Relaxed structures: P-3c1 Mg4Nb2O9(0001) on R-3m GeSb2Te4(0001)

3 cells of Mg4Nb2O9(0001) on 4 of GeSb2Te4(0001), with [10-10] along [1-210]; the film is strained by −4.3% and −4.3% in the plane and +3.0% along its normal. The learned potential PET-MAD placed the film on the substrate, for up to three pairs of terminations. DFT then relaxed up to 6 Å on each side of the interface, with the rest of the substrate held and the rest of the film rigid, and the same atoms of each slab alone.

The strained slab of P-3c1 Mg4Nb2O9(0001) alone (36 Mg, 18 Nb and 81 O atoms), relaxed in r2SCAN+rVV10:
135
Lattice="8.5197 0 0 -4.2598 7.3783 0 0 0 33.6" pbc="T T F"
Mg 7.772 1.222 6.736
Mg 3.513 3.682 6.736
Mg -0.747 6.141 6.736
O 6.262 0.284 7.222
O 0.821 0.384 7.222
O 3.455 0.541 7.22
O 2.002 2.743 7.222
O 5.081 2.843 7.222
O -0.805 3 7.22
O -2.258 5.203 7.222
O 0.821 5.302 7.222
O 3.455 5.459 7.22
Nb 4.932 1.222 8.122
Nb 0.672 3.681 8.122
Nb 4.932 6.141 8.122
Mg 2.092 1.222 8.634
Mg 6.352 3.682 8.634
Mg 2.092 6.141 8.634
O 3.654 1.955 9.617
O 6.206 1.963 9.618
O 0.677 2.209 9.617
O -0.606 4.414 9.617
O 1.946 4.423 9.618
O 4.937 4.668 9.617
O -2.313 6.882 9.618
O 3.654 6.874 9.617
O 0.677 7.127 9.617
Mg 7.773 1.223 10.523
Mg 3.513 3.682 10.523
Mg -0.747 6.142 10.523
Nb 4.934 1.223 11.131
Nb 0.674 3.683 11.131
Nb 4.934 6.142 11.131
O 3.543 0.293 11.994
O 0.564 0.432 11.996
O 6.432 0.483 11.995
O -0.717 2.753 11.994
O 2.172 2.943 11.995
O 4.824 2.891 11.996
O 3.543 5.212 11.994
O -2.087 5.402 11.995
O 0.564 5.35 11.996
Mg 2.094 1.223 13.017
Mg 6.354 3.683 13.017
Mg 2.094 6.142 13.017
Mg 7.774 1.224 13.403
Mg 3.514 3.683 13.403
Mg -0.746 6.143 13.403
O 0.783 2.015 14.424
O 3.434 1.963 14.425
O 6.324 2.152 14.425
O -0.826 4.422 14.425
O 5.043 4.474 14.424
O 2.065 4.611 14.425
O 0.783 6.934 14.424
O 3.434 6.882 14.425
O -2.195 7.07 14.425
Nb 4.934 1.224 15.282
Nb 0.674 3.683 15.282
Nb 4.934 6.142 15.282
Mg 2.095 1.223 15.914
Mg 6.354 3.683 15.914
Mg 2.095 6.142 15.914
O 0.677 0.215 16.799
O 3.675 0.5 16.802
O 6.189 0.495 16.803
O 4.937 2.674 16.799
O -0.585 2.959 16.802
O 1.929 2.954 16.803
O 0.677 5.133 16.799
O -2.331 5.413 16.803
O 3.675 5.419 16.802
Mg 7.775 1.223 17.684
Mg 3.515 3.683 17.684
Mg -0.745 6.142 17.684
Nb 4.936 1.222 18.32
Nb 0.676 3.682 18.32
Nb 4.936 6.141 18.32
O 0.565 2.014 19.177
O 6.434 1.964 19.177
O 3.544 2.152 19.174
O 2.174 4.423 19.177
O 4.825 4.473 19.177
O -0.716 4.612 19.174
O -2.086 6.882 19.177
O 0.565 6.933 19.177
O 3.544 7.071 19.174
Mg 2.095 1.223 20.199
Mg 6.355 3.682 20.199
Mg 2.095 6.142 20.199
Mg 7.775 1.224 20.583
Mg 3.515 3.683 20.583
Mg -0.745 6.143 20.583
O 6.325 0.294 21.604
O 0.782 0.433 21.607
O 3.433 0.481 21.61
O 2.065 2.754 21.604
O -0.827 2.941 21.61
O 5.042 2.892 21.607
O -2.195 5.213 21.604
O 0.782 5.352 21.607
O 3.433 5.4 21.61
Nb 4.936 1.223 22.467
Nb 0.676 3.682 22.467
Nb 4.936 6.141 22.467
Mg 2.095 1.223 23.076
Mg 6.354 3.682 23.076
Mg 2.095 6.141 23.076
O 3.666 1.96 23.985
O 6.206 1.95 23.981
O 0.669 2.214 23.983
O -0.594 4.419 23.985
O 1.946 4.41 23.981
O 4.929 4.673 23.983
O -2.314 6.869 23.981
O 3.666 6.878 23.985
O 0.669 7.132 23.983
Mg 7.773 1.222 24.958
Mg 3.513 3.682 24.958
Mg -0.747 6.141 24.958
Nb 4.933 1.223 25.484
Nb 0.674 3.683 25.484
Nb 4.933 6.142 25.484
O 3.599 0.284 26.38
O 0.531 0.386 26.384
O 6.412 0.534 26.379
O -0.661 2.743 26.38
O 4.791 2.846 26.384
O 2.152 2.993 26.379
O 3.599 5.203 26.38
O 0.531 5.305 26.384
O -2.108 5.453 26.379
Mg 2.095 1.222 26.892
Mg 6.355 3.682 26.892
Mg 2.095 6.141 26.892
